Relaxed structures: NbC on CdSe(0001)

The contact is strained to fit the semiconductor's face, in one or more orientations, and the learned potential PET-MAD chose the terminations. DFT then relaxed each cell, with the semiconductor's middle held.

A periodic cell with two interfaces (C65Cd48Nb78Se57), relaxed in r2SCAN:
248
Lattice="-2.1731 11.2916 0 -8.6923 -7.5277 0 2.9173 7.3587 40.8396" pbc="T T T"
Se -8.692 -5.019 1.332
Se -6.519 -1.255 1.332
Se -2.173 -1.255 1.332
Se -8.692 2.509 1.332
Se -4.346 2.509 1.332
Se -6.519 6.273 1.332
Se -2.173 6.273 1.332
Cd -6.519 -3.764 2.212
Cd -8.692 0 2.212
Cd -4.346 0 2.212
Cd -6.519 3.764 2.212
Cd -2.173 3.764 2.212
Cd -4.346 7.528 2.212
Cd -2.173 11.292 2.212
Se -6.519 -3.764 4.877
Se -8.692 0 4.877
Se -4.346 0 4.877
Se -6.519 3.764 4.877
Se -2.173 3.764 4.877
Se -4.346 7.528 4.877
Se -2.173 11.292 4.877
Cd -6.519 -1.255 5.757
Cd -8.692 2.509 5.757
Cd -4.346 2.509 5.757
Cd 0 2.509 5.757
Cd -6.519 6.273 5.757
Cd -2.173 6.273 5.757
Cd -4.346 10.037 5.757
Se -6.573 -1.209 8.43
Se -4.286 2.532 8.433
Se 0.033 2.475 8.443
Se -8.682 2.557 8.445
Se -6.569 6.261 8.445
Se -2.175 6.273 8.371
Se -4.359 9.97 8.432
Cd -4.347 -0.002 9.217
Cd -6.539 -3.739 9.327
Cd -8.748 0.044 9.268
Cd -6.493 3.767 9.333
Cd -2.11 3.788 9.261
Cd -4.359 7.457 9.265
Cd -2.186 11.266 9.332
Se -1.375 4.338 11.823
Se -4.257 6.528 11.825
Se -0.923 7.93 11.821
Se -6.358 -2.954 11.906
Se -4.356 -0.004 11.911
Se -5.935 3.207 11.915
Se -8.702 5.019 11.87
Se -2.966 11.055 11.909
Nb -2.193 6.273 13.645
Nb -5.337 -1.539 13.826
Nb -2.532 -0.083 13.826
Nb -5.199 1.614 13.83
Nb -7.819 3.428 13.774
Nb 0.458 4.506 13.794
Nb -5.033 4.865 13.796
Nb -7.773 6.589 13.768
Nb -1.98 9.441 13.797
Nb -1.826 12.57 13.773
Nb -8.081 0.217 13.873
Nb -2.313 3.114 13.876
Nb -4.87 7.961 13.871
C -8.859 1.849 14.943
C -0.504 2.964 14.939
C -3.208 4.707 14.93
C -0.321 6.171 14.926
C -5.888 6.472 14.943
C -3.037 7.936 14.929
C -6.385 -3.107 14.999
C -6.203 0.09 14.953
C -3.362 1.551 14.954
C -6.036 3.3 15.001
C -8.705 5.02 14.994
C -5.692 9.65 14.955
C -2.829 11.088 14.999
Nb -1.36 4.646 16.244
Nb -4.008 6.359 16.25
Nb -1.197 7.804 16.246
Nb -7.18 -1.45 16.256
Nb -4.361 0.002 16.3
Nb -1.524 1.459 16.26
Nb -7.056 1.725 16.265
Nb -4.201 3.167 16.266
Nb -6.845 4.953 16.253
Nb -9.583 6.662 16.266
Nb -6.687 8.099 16.27
Nb -3.875 9.568 16.253
Nb -1.005 10.963 16.267
C -2.188 6.272 17.548
C -5.365 -1.543 17.569
C -2.527 -0.101 17.57
C -8.052 0.192 17.572
C -5.194 1.637 17.567
C -2.348 3.099 17.573
C -7.869 3.379 17.566
C 0.478 4.538 17.569
C -5.024 4.827 17.568
C -7.71 6.563 17.565
C -4.856 7.995 17.572
C -2.02 9.448 17.567
C -1.85 12.633 17.565
Nb -6.357 -3.1 18.89
Nb -6.201 0.111 18.904
Nb -3.353 1.538 18.909
Nb -0.519 2.989 18.907
Nb -6.045 3.27 18.886
Nb -3.189 4.73 18.886
Nb -8.701 5.016 18.905
Nb -0.343 6.182 18.885
Nb -5.866 6.461 18.902
Nb -3.021 7.915 18.88
Nb -0.176 9.362 18.916
Nb -5.714 9.646 18.903
Nb -2.863 11.121 18.882
C -1.354 4.636 20.145
C -4.02 6.369 20.144
C -3.86 9.554 20.146
C -7.204 -1.445 20.15
C -4.363 -0.004 20.157
C -1.516 1.444 20.15
C -7.029 1.737 20.157
C -4.194 3.188 20.152
C -6.872 4.919 20.154
C -1.193 7.809 20.152
C -6.701 8.103 20.155
C -1.019 10.999 20.153
C -0.853 14.186 20.151
Nb -5.369 -1.549 21.41
Nb -5.196 1.648 21.416
Nb -2.346 3.083 21.405
Nb -7.868 3.369 21.41
Nb 0.485 4.523 21.419
Nb -5.036 4.818 21.411
Nb -2.186 6.279 21.417
Nb -7.714 6.575 21.41
Nb 0.641 7.732 21.417
Nb -4.86 7.995 21.411
Nb -2.011 9.452 21.41
Nb -4.692 11.197 21.414
Nb -1.848 12.636 21.404
C -3.362 1.541 22.741
C -3.183 4.735 22.745
C -5.866 6.45 22.75
C -3.028 7.917 22.74
C -5.702 9.656 22.741
C -6.204 0.098 22.761
C -0.521 2.998 22.752
C -6.04 3.27 22.756
C -0.341 6.172 22.753
C -8.539 8.204 22.75
C -0.177 9.367 22.762
C -2.855 11.103 22.753
C -0.017 12.543 22.753
Nb -4.354 0.006 24.038
Nb -4.18 3.196 24.031
Nb -6.861 4.915 24.042
Nb -4.02 6.383 24.047
Nb -1.203 7.808 24.026
Nb -6.695 8.099 24.026
Nb -3.875 9.554 24.033
Nb -1.036 10.996 24.045
Nb -3.71 12.752 24.041
Nb -0.856 14.197 24.039
Nb -7.197 -1.464 24.052
Nb -7.034 1.735 24.075
Nb -1.352 4.643 24.052
C -5.34 -1.551 25.331
C -5.185 1.652 25.348
C -2.372 3.102 25.349
C -5.022 4.819 25.317
C -7.708 6.541 25.316
C 0.654 7.709 25.347
C -4.877 8.012 25.331
C -2.023 9.452 25.331
C -4.717 11.198 25.338
C -1.862 12.649 25.324
C -7.875 3.362 25.378
C 0.495 4.53 25.357
C -2.181 6.301 25.355
Nb -3.373 1.545 26.505
Nb -0.536 2.984 26.504
Nb -3.195 4.768 26.498
Nb -0.325 6.176 26.51
Nb -5.88 6.436 26.522
Nb -3.051 7.95 26.499
Nb -8.492 8.184 26.534
Nb -5.699 9.641 26.504
Nb -2.869 11.097 26.54
Nb -0.042 12.536 26.547
Nb -6.162 0.088 26.634
Nb -6.001 3.289 26.567
Nb -0.211 9.335 26.574
Se -7.727 6.517 28.424
Se -7.462 9.7 28.448
Se -5.135 1.66 28.47
Se -4.965 4.909 28.457
Se 0.65 7.685 28.467
Se -2.12 9.447 28.465
Se -1.956 12.672 28.457
Cd -2.535 3.266 28.975
Cd 0.53 4.394 28.968
Cd -2.011 6.437 28.975
Cd -5.051 7.908 28.995
Cd 0.801 10.917 28.997
Cd -4.614 11.225 28.989
Se -5.818 -0.146 31.486
Se -3.506 3.533 31.492
Se -1.492 7.264 31.494
Se -5.667 7.43 31.541
Se -3.737 11.135 31.515
Se -1.416 14.982 31.524
Se 0.731 11.104 31.594
Cd -1.528 9.818 32.339
Cd 0.788 13.689 32.331
Cd -5.73 2.262 32.406
Cd 0.781 6.199 32.445
Cd -3.534 13.632 32.447
Cd -3.6 6.02 32.454
Cd -5.93 9.935 32.469
Se -5.775 2.34 35.083
Se -3.602 6.104 35.083
Se 0.744 6.104 35.083
Se -5.775 9.868 35.083
Se -1.429 9.868 35.083
Se -3.602 13.632 35.083
Se 0.744 13.632 35.083
Cd -5.775 -0.169 35.963
Cd -3.602 3.595 35.963
Cd -5.775 7.359 35.963
Cd -1.429 7.359 35.963
Cd -3.602 11.123 35.963
Cd 0.744 11.123 35.963
Cd -1.429 14.886 35.963
Se -5.775 -0.169 38.627
Se -3.602 3.595 38.627
Se -5.775 7.359 38.627
Se -1.429 7.359 38.627
Se -3.602 11.123 38.627
Se 0.744 11.123 38.627
Se -1.429 14.886 38.627
Cd -5.775 2.34 39.507
Cd -3.602 6.104 39.507
Cd 0.744 6.104 39.507
Cd -5.775 9.868 39.507
Cd -1.429 9.868 39.507
Cd -3.602 13.632 39.507
Cd 0.744 13.632 39.507

A periodic cell with two interfaces (C35Cd27Nb42Se34), relaxed in r2SCAN:
138
Lattice="8.6923 0 0 -4.3461 7.5277 0 -2.6375 2.0898 40.3516" pbc="T T T"
Se 0 2.509 1.332
Se 4.346 2.509 1.332
Se -2.173 6.273 1.332
Se 2.173 6.273 1.332
Cd -2.173 3.764 2.212
Cd 2.173 3.764 2.212
Cd -4.346 7.528 2.212
Cd 0 7.528 2.212
Se -2.173 3.764 4.877
Se 2.173 3.764 4.877
Se -4.346 7.528 4.877
Se 0 7.528 4.877
Cd 0 2.509 5.757
Cd 4.346 2.509 5.757
Cd -2.173 6.273 5.757
Cd 2.173 6.273 5.757
Se 4.334 2.447 8.406
Se -2.146 6.302 8.417
Se 2.123 6.275 8.408
Se -0.035 2.497 8.518
Cd -2.242 3.783 9.237
Cd 2.185 3.766 9.212
Cd -4.353 7.474 9.26
Cd 0.001 7.508 9.5
Se 5.514 1.403 11.855
Se 2.868 3.54 11.87
Se -2.595 4.552 11.87
Se 0.421 5.621 11.852
Se 3.61 6.856 11.871
Se -2.069 7.919 11.859
Nb 7.253 0.973 13.743
Nb 1.78 2.122 13.735
Nb 4.809 3.163 13.658
Nb -0.812 4.32 13.739
Nb 2.302 5.34 13.655
Nb -3.257 6.43 13.67
Nb -0.153 7.487 13.656
C 3.52 1.761 14.841
C -2.015 2.815 14.837
C 1.06 3.904 14.833
C 4.188 4.982 14.813
C -1.383 6.007 14.838
C 1.732 7.167 14.843
C -3.882 8.217 14.823
Nb 5.355 1.419 16.074
Nb -0.148 2.458 16.063
Nb 2.945 3.58 16.084
Nb -2.675 4.59 16.111
Nb 0.53 5.735 16.067
Nb 3.587 6.742 16.108
Nb -2.008 7.782 16.064
C 7.284 1.034 17.391
C 1.707 2.111 17.396
C 4.797 3.176 17.382
C -0.777 4.261 17.394
C 2.327 5.336 17.39
C -3.265 6.408 17.379
C -0.161 7.48 17.381
Nb 3.574 1.758 18.661
Nb -1.994 2.802 18.68
Nb 1.032 3.913 18.652
Nb 4.182 4.96 18.68
Nb -1.435 6.063 18.667
Nb 1.715 7.135 18.672
Nb -3.88 8.206 18.667
C 5.423 1.384 19.927
C -0.148 2.465 19.907
C 2.944 3.538 19.911
C -2.641 4.619 19.922
C 0.465 5.692 19.921
C 3.566 6.763 19.917
C -2.016 7.845 19.913
Nb 1.704 2.096 21.137
Nb 4.84 3.173 21.163
Nb -0.767 4.265 21.16
Nb 2.366 5.324 21.183
Nb -3.28 6.419 21.153
Nb -0.158 7.475 21.176
Nb 2.942 8.58 21.165
C 3.571 1.746 22.45
C 1.092 3.895 22.448
C 4.184 4.967 22.45
C -1.392 6.057 22.443
C 1.703 7.126 22.434
C -2.01 2.815 22.453
C -3.874 8.202 22.462
Nb -0.134 2.433 23.72
Nb 2.912 3.539 23.74
Nb -2.625 4.627 23.654
Nb -1.997 7.866 23.747
Nb 5.417 1.387 23.778
Nb 0.452 5.668 23.777
Nb 3.591 6.768 23.768
C 1.704 2.101 24.992
C 4.807 3.166 25.008
C -0.768 4.245 25.006
C 2.317 5.352 25.039
C -3.26 6.409 25.001
C -0.125 7.47 25.036
C -5.759 8.53 25.045
Nb -1.963 2.896 26.099
Nb 4.221 4.884 26.103
Nb -1.478 6.057 26.105
Nb 1.709 7.109 26.12
Nb 3.492 1.729 26.154
Nb 1.116 3.828 26.156
Nb -3.841 8.247 26.15
Se -0.216 2.445 27.997
Se 2.967 3.595 27.998
Se -2.641 4.608 27.954
Se -1.985 7.777 28.008
Cd 0.43 5.809 28.534
Cd 3.5 6.661 28.528
Cd 1.213 8.885 28.526
Se 1.71 2.094 30.981
Se 5.971 2.039 31.052
Se -0.374 5.81 31.056
Se 3.877 5.956 31.053
Cd -2.64 4.602 31.832
Cd 1.784 4.507 31.947
Cd -0.587 8.348 31.946
Cd -4.766 8.483 31.946
Se -2.637 4.599 34.595
Se 1.709 4.599 34.595
Se -4.811 8.363 34.595
Se -0.464 8.363 34.595
Cd 1.709 2.09 35.475
Cd 6.055 2.09 35.475
Cd -0.464 5.854 35.475
Cd 3.882 5.854 35.475
Se 1.709 2.09 38.14
Se 6.055 2.09 38.14
Se -0.464 5.854 38.14
Se 3.882 5.854 38.14
Cd -2.637 4.599 39.019
Cd 1.709 4.599 39.019
Cd -4.811 8.363 39.019
Cd -0.464 8.363 39.019

A periodic cell with two interfaces (C65Cd48Nb78Se56), relaxed in r2SCAN:
247
Lattice="-2.1731 11.2916 0 -8.6923 -7.5277 0 0.2372 5.5603 40.8096" pbc="T T T"
Se -8.692 -5.019 1.332
Se -6.519 -1.255 1.332
Se -2.173 -1.255 1.332
Se -8.692 2.509 1.332
Se -4.346 2.509 1.332
Se -6.519 6.273 1.332
Se -2.173 6.273 1.332
Cd -6.519 -3.764 2.212
Cd -8.692 0 2.212
Cd -4.346 0 2.212
Cd -6.519 3.764 2.212
Cd -2.173 3.764 2.212
Cd -4.346 7.528 2.212
Cd -2.173 11.292 2.212
Se -6.519 -3.764 4.877
Se -8.692 0 4.877
Se -4.346 0 4.877
Se -6.519 3.764 4.877
Se -2.173 3.764 4.877
Se -4.346 7.528 4.877
Se -2.173 11.292 4.877
Cd -8.692 -5.018 5.757
Cd -6.519 -1.255 5.757
Cd -8.692 2.509 5.757
Cd -4.346 2.509 5.757
Cd -6.519 6.273 5.757
Cd -2.173 6.273 5.757
Cd -4.346 10.037 5.757
Se -8.732 -5.048 8.424
Se -6.475 -1.249 8.371
Se -8.738 2.517 8.429
Se -6.582 6.265 8.42
Se -2.174 6.291 8.398
Se -4.316 2.488 8.47
Se -4.287 10.03 8.484
Cd -6.586 -3.748 9.222
Cd -8.656 -0.012 9.168
Cd -6.544 3.735 9.213
Cd -4.381 7.498 9.211
Cd -4.294 -0.027 9.331
Cd -2.161 3.792 9.295
Cd -2.172 11.332 9.501
Se -8.461 -0.107 11.843
Se -6.871 -3.425 11.863
Se -5.007 -0.547 11.894
Se -1.895 0.838 11.905
Se -6.156 3.85 11.883
Se -9.489 4.226 11.891
Se -1.713 4.426 11.883
Se -4.447 6.941 11.857
Nb -8.527 -2.194 13.619
Nb -5.329 -2.468 13.761
Nb -3.455 0.132 13.828
Nb -6.659 0.389 13.768
Nb -1.668 2.683 13.829
Nb -7.961 3.368 13.813
Nb -2.969 5.646 13.809
Nb -6.05 5.871 13.785
Nb -9.294 6.162 13.798
Nb -2.453 11.156 13.825
Nb -9.797 0.7 13.864
Nb -4.827 3.011 13.89
Nb -4.28 8.471 13.888
C -6.99 -3.23 14.931
C -7.791 5.131 14.946
C -5.984 7.762 14.932
C -2.293 12.959 14.945
C -5.178 -0.675 14.985
C -8.328 -0.364 14.966
C -3.304 1.954 14.985
C -6.455 2.218 14.958
C -9.632 2.511 14.976
C -1.435 4.567 14.963
C -4.621 4.835 14.962
C -2.792 7.466 14.983
C -4.157 10.34 14.964
Nb -8.636 -4.041 16.22
Nb -6.841 -1.422 16.236
Nb -7.624 6.937 16.214
Nb -1.801 0.903 16.296
Nb -4.957 1.171 16.276
Nb -8.12 1.498 16.256
Nb -3.142 3.793 16.261
Nb -6.303 4.075 16.268
Nb -9.49 4.362 16.281
Nb -1.313 6.403 16.252
Nb -4.482 6.668 16.284
Nb -2.633 9.3 16.278
Nb -5.829 9.568 16.276
C -8.485 -2.204 17.549
C -3.463 0.116 17.571
C -6.646 0.402 17.566
C -1.623 2.724 17.57
C -4.802 3.016 17.586
C -7.979 3.311 17.571
C -2.963 5.621 17.573
C -6.141 5.912 17.57
C -9.314 6.207 17.553
C -1.116 8.227 17.574
C -4.303 8.509 17.578
C -7.483 8.796 17.558
C -2.454 11.13 17.577
Nb -6.982 -3.252 18.889
Nb -5.141 -0.641 18.897
Nb -8.303 -0.362 18.897
Nb -3.296 1.949 18.912
Nb -6.485 2.245 18.91
Nb -9.655 2.508 18.901
Nb -1.445 4.552 18.887
Nb -4.619 4.857 18.908
Nb -7.808 5.152 18.895
Nb -2.807 7.459 18.919
Nb -5.972 7.751 18.907
Nb -4.132 10.355 18.906
Nb -2.286 12.957 18.908
C -8.645 -4.026 20.153
C -6.813 -1.429 20.159
C -4.967 1.178 20.165
C -8.141 1.471 20.159
C -3.133 3.788 20.164
C -6.306 4.075 20.162
C -9.482 4.369 20.159
C -1.288 6.39 20.164
C -4.471 6.68 20.159
C -7.642 6.964 20.152
C -2.623 9.289 20.163
C -5.811 9.578 20.16
C -3.969 12.182 20.164
Nb -8.495 -2.21 21.424
Nb -3.465 0.102 21.432
Nb -6.644 0.403 21.416
Nb -1.618 2.727 21.402
Nb -4.811 2.995 21.421
Nb -8 3.301 21.415
Nb -2.964 5.629 21.433
Nb -6.121 5.903 21.41
Nb -9.315 6.225 21.423
Nb -1.098 8.227 21.427
Nb -4.302 8.507 21.401
Nb -7.482 8.791 21.398
Nb -2.466 11.117 21.417
C -5.137 -0.649 22.747
C -6.484 2.234 22.75
C -4.623 4.842 22.748
C -7.814 5.134 22.73
C -5.963 7.741 22.735
C -4.13 10.353 22.75
C -2.296 12.957 22.749
C -8.317 -0.364 22.766
C -3.297 1.951 22.753
C -9.65 2.522 22.761
C -1.459 4.561 22.762
C -2.784 7.452 22.756
C -9.158 8.035 22.755
Nb -6.78 -1.435 24.016
Nb -3.095 3.782 24.031
Nb -6.276 4.093 24.011
Nb -2.656 9.266 24.025
Nb -5.776 9.573 24.048
Nb -4.998 1.197 24.109
Nb -8.147 1.476 24.083
Nb 0.04 3.47 24.066
Nb -9.494 4.326 24.073
Nb -1.254 6.384 24.143
Nb -4.473 6.675 24.075
Nb -7.667 6.992 24.053
Nb -3.967 12.212 24.088
C -4.791 3.021 25.347
C -7.996 3.329 25.343
C -6.131 5.913 25.314
C -9.311 6.181 25.335
C -4.315 8.509 25.334
C -7.455 8.818 25.339
C -8.454 -2.217 25.405
C -6.624 0.402 25.352
C -1.641 2.707 25.354
C -2.942 5.623 25.389
C -1.14 8.207 25.381
C -2.491 11.126 25.372
C -5.646 11.42 25.379
Nb -7.761 5.135 26.406
Nb -5.967 7.73 26.436
Nb -5.156 -0.683 26.491
Nb -8.207 -0.322 26.55
Nb -3.325 1.984 26.517
Nb -6.566 2.311 26.524
Nb -4.638 4.78 26.511
Nb -2.84 7.506 26.507
Nb -9.166 8.061 26.528
Nb -4.103 10.33 26.498
Nb -2.251 13.02 26.508
Nb -9.718 2.453 26.562
Nb -1.485 4.453 26.564
Se -8.174 1.506 28.447
Se -6.42 4.277 28.433
Se -6.654 -1.456 28.467
Se -3.16 3.786 28.482
Se -2.766 9.267 28.46
Se -1.992 14.708 28.475
Cd -5.966 9.267 28.931
Cd -4.036 12.222 28.914
Cd -5.106 1.288 28.964
Cd -9.333 4.591 28.957
Cd -1.056 6.262 29.016
Cd -4.693 6.621 28.963
Se -8.506 5.514 31.383
Se -8.622 -1.889 31.456
Se -6.092 1.77 31.451
Se -4.155 5.704 31.454
Se -4.048 13.016 31.469
Se -6.269 9.294 31.56
Se -1.794 9.337 31.574
Cd -6.282 4.321 32.323
Cd -8.574 8.065 32.29
Cd -8.339 0.589 32.396
Cd -2.025 4.304 32.354
Cd -3.962 8.174 32.428
Cd -6.185 11.794 32.446
Cd -1.893 11.776 32.446
Se -8.455 0.542 35.053
Se -6.282 4.306 35.053
Se -1.936 4.306 35.053
Se -8.455 8.07 35.053
Se -4.109 8.07 35.053
Se -6.282 11.833 35.053
Se -1.936 11.833 35.053
Cd -8.455 -1.967 35.933
Cd -6.282 1.796 35.933
Cd -8.455 5.56 35.933
Cd -4.109 5.56 35.933
Cd -6.282 9.324 35.933
Cd -1.936 9.324 35.933
Cd -4.109 13.088 35.933
Se -8.455 -1.967 38.598
Se -6.282 1.796 38.598
Se -8.455 5.56 38.598
Se -4.109 5.56 38.598
Se -6.282 9.324 38.598
Se -1.936 9.324 38.598
Se -4.109 13.088 38.598
Cd -8.455 0.542 39.477
Cd -6.282 4.306 39.477
Cd -1.936 4.306 39.477
Cd -8.455 8.07 39.477
Cd -4.109 8.07 39.477
Cd -6.282 11.833 39.477
Cd -1.936 11.833 39.477
